Relaxed structures: Ni5GaP

Biaxial strain was applied to Ni5GaP in the (100) plane. Positive strain is tensile. Indices refer to the conventional cell of the ordered crystal (P4/mmm). The atoms and the rest of the lattice relaxed, so that the only stress is the imposed one.

Ni5GaP (P4/mmm), relaxed in r2SCAN+SOC (our DFT code):
{"group": "P4/mmm", "cell": {"a": 3.576, "c": 6.16}, "sites": [["Ga", "1c", 0.5, 0.5, 0], ["Ni", "1a", 0, 0, 0], ["Ni", "4i", 0, 0.5, 0.2882], ["P", "1b", 0, 0, 0.5]]}

Ni5GaP (P4/mmm), relaxed in HSE03 (our DFT code):
{"group": "P4/mmm", "cell": {"a": 3.568, "c": 6.194}, "sites": [["Ga", "1c", 0.5, 0.5, 0], ["Ni", "1a", 0, 0, 0], ["Ni", "4i", 0, 0.5, 0.2903], ["P", "1b", 0, 0, 0.5]]}

Ni5GaP (P4/mmm), -2% biaxial strain in the (100) plane, relaxed in r2SCAN (our DFT code):
{"group": "Pmmm", "cell": {"a": 3.504, "b": 3.645, "c": 6.037}, "sites": [["Ga", "1f", 0.5, 0.5, 0], ["Ni", "1a", 0, 0, 0], ["Ni", "2r", 0, 0.5, 0.2886], ["Ni", "2s", 0.5, 0, 0.2863], ["P", "1c", 0, 0, 0.5]]}

Ni5GaP (P4/mmm), -2% biaxial strain in the (100) plane, relaxed in PBEsol (VASP):
{"group": "Pmmm", "cell": {"a": 3.498, "b": 3.64, "c": 6.018}, "sites": [["Ga", "1f", 0.5, 0.5, 0], ["Ni", "1a", 0, 0, 0], ["Ni", "2r", 0, 0.5, 0.289], ["Ni", "2s", 0.5, 0, 0.2863], ["P", "1c", 0, 0, 0.5]]}

Ni5GaP (P4/mmm), -2% biaxial strain in the (100) plane, relaxed in LDA (our DFT code):
{"group": "Pmmm", "cell": {"a": 3.46, "b": 3.602, "c": 5.96}, "sites": [["Ga", "1f", 0.5, 0.5, 0], ["Ni", "1a", 0, 0, 0], ["Ni", "2r", 0, 0.5, 0.2886], ["Ni", "2s", 0.5, 0, 0.2859], ["P", "1c", 0, 0, 0.5]]}

Ni5GaP (P4/mmm), -2% biaxial strain in the (100) plane, relaxed in HSE06 (our DFT code):
{"group": "Pmmm", "cell": {"a": 3.493, "b": 3.635, "c": 6.063}, "sites": [["Ga", "1f", 0.5, 0.5, 0], ["Ni", "1a", 0, 0, 0], ["Ni", "2r", 0, 0.5, 0.2904], ["Ni", "2s", 0.5, 0, 0.2884], ["P", "1c", 0, 0, 0.5]]}

Ni5GaP (P4/mmm), -2% biaxial strain in the (100) plane, relaxed in HSE03 (our DFT code):
{"group": "Pmmm", "cell": {"a": 3.497, "b": 3.638, "c": 6.069}, "sites": [["Ga", "1f", 0.5, 0.5, 0], ["Ni", "1a", 0, 0, 0], ["Ni", "2r", 0, 0.5, 0.2903], ["Ni", "2s", 0.5, 0, 0.2883], ["P", "1c", 0, 0, 0.5]]}

Ni5GaP (P4/mmm), -1% biaxial strain in the (100) plane, relaxed in r2SCAN (our DFT code):
{"group": "Pmmm", "cell": {"a": 3.54, "b": 3.61, "c": 6.098}, "sites": [["Ga", "1f", 0.5, 0.5, 0], ["Ni", "1a", 0, 0, 0], ["Ni", "2r", 0, 0.5, 0.2884], ["Ni", "2s", 0.5, 0, 0.2873], ["P", "1c", 0, 0, 0.5]]}

Ni5GaP (P4/mmm), -1% biaxial strain in the (100) plane, relaxed in PBEsol (VASP):
{"group": "Pmmm", "cell": {"a": 3.533, "b": 3.604, "c": 6.079}, "sites": [["Ga", "1f", 0.5, 0.5, 0], ["Ni", "1a", 0, 0, 0], ["Ni", "2r", 0, 0.5, 0.2887], ["Ni", "2s", 0.5, 0, 0.2874], ["P", "1c", 0, 0, 0.5]]}

Ni5GaP (P4/mmm), -1% biaxial strain in the (100) plane, relaxed in LDA (our DFT code):
{"group": "Pmmm", "cell": {"a": 3.495, "b": 3.566, "c": 6.021}, "sites": [["Ga", "1f", 0.5, 0.5, 0], ["Ni", "1a", 0, 0, 0], ["Ni", "2r", 0, 0.5, 0.2883], ["Ni", "2s", 0.5, 0, 0.287], ["P", "1c", 0, 0, 0.5]]}

Ni5GaP (P4/mmm), -1% biaxial strain in the (100) plane, relaxed in HSE06 (our DFT code):
{"group": "Pmmm", "cell": {"a": 3.529, "b": 3.6, "c": 6.125}, "sites": [["Ga", "1f", 0.5, 0.5, 0], ["Ni", "1a", 0, 0, 0], ["Ni", "2r", 0, 0.5, 0.2904], ["Ni", "2s", 0.5, 0, 0.2894], ["P", "1c", 0, 0, 0.5]]}

Ni5GaP (P4/mmm), -1% biaxial strain in the (100) plane, relaxed in HSE03 (our DFT code):
{"group": "Pmmm", "cell": {"a": 3.532, "b": 3.604, "c": 6.131}, "sites": [["Ga", "1f", 0.5, 0.5, 0], ["Ni", "1a", 0, 0, 0], ["Ni", "2r", 0, 0.5, 0.2903], ["Ni", "2s", 0.5, 0, 0.2893], ["P", "1c", 0, 0, 0.5]]}

Ni5GaP (P4/mmm), +1% biaxial strain in the (100) plane, relaxed in r2SCAN (our DFT code):
{"group": "Pmmm", "cell": {"a": 3.541, "b": 3.612, "c": 6.222}, "sites": [["Ga", "1f", 0.5, 0.5, 0], ["Ni", "1a", 0, 0, 0], ["Ni", "2r", 0, 0.5, 0.2891], ["Ni", "2s", 0.5, 0, 0.288], ["P", "1c", 0, 0, 0.5]]}

Ni5GaP (P4/mmm), +1% biaxial strain in the (100) plane, relaxed in PBEsol (VASP):
{"group": "Pmmm", "cell": {"a": 3.533, "b": 3.605, "c": 6.202}, "sites": [["Ga", "1f", 0.5, 0.5, 0], ["Ni", "1a", 0, 0, 0], ["Ni", "2r", 0, 0.5, 0.2895], ["Ni", "2s", 0.5, 0, 0.2881], ["P", "1c", 0, 0, 0.5]]}

Ni5GaP (P4/mmm), +1% biaxial strain in the (100) plane, relaxed in LDA (our DFT code):
{"group": "Pmmm", "cell": {"a": 3.495, "b": 3.566, "c": 6.143}, "sites": [["Ga", "1f", 0.5, 0.5, 0], ["Ni", "1a", 0, 0, 0], ["Ni", "2r", 0, 0.5, 0.289], ["Ni", "2s", 0.5, 0, 0.2876], ["P", "1c", 0, 0, 0.5]]}

Ni5GaP (P4/mmm), +1% biaxial strain in the (100) plane, relaxed in HSE06 (our DFT code):
{"group": "Pmmm", "cell": {"a": 3.529, "b": 3.6, "c": 6.249}, "sites": [["Ga", "1f", 0.5, 0.5, 0], ["Ni", "1a", 0, 0, 0], ["Ni", "2r", 0, 0.5, 0.2913], ["Ni", "2s", 0.5, 0, 0.2903], ["P", "1c", 0, 0, 0.5]]}

Ni5GaP (P4/mmm), +1% biaxial strain in the (100) plane, relaxed in HSE03 (our DFT code):
{"group": "Pmmm", "cell": {"a": 3.533, "b": 3.604, "c": 6.255}, "sites": [["Ga", "1f", 0.5, 0.5, 0], ["Ni", "1a", 0, 0, 0], ["Ni", "2r", 0, 0.5, 0.2912], ["Ni", "2s", 0.5, 0, 0.2902], ["P", "1c", 0, 0, 0.5]]}

Ni5GaP (P4/mmm), +2% biaxial strain in the (100) plane, relaxed in r2SCAN (our DFT code):
{"group": "Pmmm", "cell": {"a": 3.505, "b": 3.647, "c": 6.283}, "sites": [["Ga", "1f", 0.5, 0.5, 0], ["Ni", "1a", 0, 0, 0], ["Ni", "2r", 0, 0.5, 0.29], ["Ni", "2s", 0.5, 0, 0.2877], ["P", "1c", 0, 0, 0.5]]}

Ni5GaP (P4/mmm), +2% biaxial strain in the (100) plane, relaxed in PBEsol (VASP):
{"group": "Pmmm", "cell": {"a": 3.497, "b": 3.64, "c": 6.263}, "sites": [["Ga", "1f", 0.5, 0.5, 0], ["Ni", "1a", 0, 0, 0], ["Ni", "2r", 0, 0.5, 0.2906], ["Ni", "2s", 0.5, 0, 0.2878], ["P", "1c", 0, 0, 0.5]]}

Ni5GaP (P4/mmm), +2% biaxial strain in the (100) plane, relaxed in LDA (our DFT code):
{"group": "Pmmm", "cell": {"a": 3.458, "b": 3.601, "c": 6.203}, "sites": [["Ga", "1f", 0.5, 0.5, 0], ["Ni", "1a", 0, 0, 0], ["Ni", "2r", 0, 0.5, 0.29], ["Ni", "2s", 0.5, 0, 0.2873], ["P", "1c", 0, 0, 0.5]]}

Ni5GaP (P4/mmm), +2% biaxial strain in the (100) plane, relaxed in r2SCAN+SOC (our DFT code):
{"group": "Pmmm", "cell": {"a": 3.505, "b": 3.648, "c": 6.283}, "sites": [["Ga", "1f", 0.5, 0.5, 0], ["Ni", "1a", 0, 0, 0], ["Ni", "2r", 0, 0.5, 0.29], ["Ni", "2s", 0.5, 0, 0.2877], ["P", "1c", 0, 0, 0.5]]}

Ni5GaP (P4/mmm), +2% biaxial strain in the (100) plane, relaxed in HSE06 (our DFT code):
{"group": "Pmmm", "cell": {"a": 3.492, "b": 3.636, "c": 6.311}, "sites": [["Ga", "1f", 0.5, 0.5, 0], ["Ni", "1a", 0, 0, 0], ["Ni", "2r", 0, 0.5, 0.2923], ["Ni", "2s", 0.5, 0, 0.2904], ["P", "1c", 0, 0, 0.5]]}

Ni5GaP (P4/mmm), +2% biaxial strain in the (100) plane, relaxed in HSE03 (our DFT code):
{"group": "Pmmm", "cell": {"a": 3.496, "b": 3.639, "c": 6.316}, "sites": [["Ga", "1f", 0.5, 0.5, 0], ["Ni", "1a", 0, 0, 0], ["Ni", "2r", 0, 0.5, 0.2922], ["Ni", "2s", 0.5, 0, 0.2902], ["P", "1c", 0, 0, 0.5]]}

Ni5GaP (P4/mmm), +2% biaxial strain in the (100) plane, other dimensions held, relaxed in r2SCAN (our DFT code):
{"group": "Pmmm", "cell": {"a": 3.576, "b": 3.647, "c": 6.283}, "sites": [["Ga", "1f", 0.5, 0.5, 0], ["Ni", "1a", 0, 0, 0], ["Ni", "2r", 0, 0.5, 0.2894], ["Ni", "2s", 0.5, 0, 0.2884], ["P", "1c", 0, 0, 0.5]]}

Ni5GaP (P4/mmm), +2% biaxial strain in the (100) plane, other dimensions held, relaxed in PBEsol (VASP):
{"group": "Pmmm", "cell": {"a": 3.569, "b": 3.64, "c": 6.263}, "sites": [["Ga", "1f", 0.5, 0.5, 0], ["Ni", "1a", 0, 0, 0], ["Ni", "2r", 0, 0.5, 0.2899], ["Ni", "2s", 0.5, 0, 0.2887], ["P", "1c", 0, 0, 0.5]]}

Ni5GaP (P4/mmm), +2% biaxial strain in the (100) plane, other dimensions held, relaxed in LDA (our DFT code):
{"group": "Pmmm", "cell": {"a": 3.531, "b": 3.601, "c": 6.203}, "sites": [["Ga", "1f", 0.5, 0.5, 0], ["Ni", "1a", 0, 0, 0], ["Ni", "2r", 0, 0.5, 0.2893], ["Ni", "2s", 0.5, 0, 0.2882], ["P", "1c", 0, 0, 0.5]]}

Ni5GaP (P4/mmm), +2% biaxial strain in the (100) plane, other dimensions held, relaxed in HSE06 (our DFT code):
{"group": "Pmmm", "cell": {"a": 3.565, "b": 3.636, "c": 6.311}, "sites": [["Ga", "1f", 0.5, 0.5, 0], ["Ni", "1a", 0, 0, 0], ["Ni", "2r", 0, 0.5, 0.2918], ["Ni", "2s", 0.5, 0, 0.291], ["P", "1c", 0, 0, 0.5]]}

Ni5GaP (P4/mmm), +2% biaxial strain in the (100) plane, other dimensions held, relaxed in HSE03 (our DFT code):
{"group": "Pmmm", "cell": {"a": 3.568, "b": 3.639, "c": 6.316}, "sites": [["Ga", "1f", 0.5, 0.5, 0], ["Ni", "1a", 0, 0, 0], ["Ni", "2r", 0, 0.5, 0.2917], ["Ni", "2s", 0.5, 0, 0.2909], ["P", "1c", 0, 0, 0.5]]}
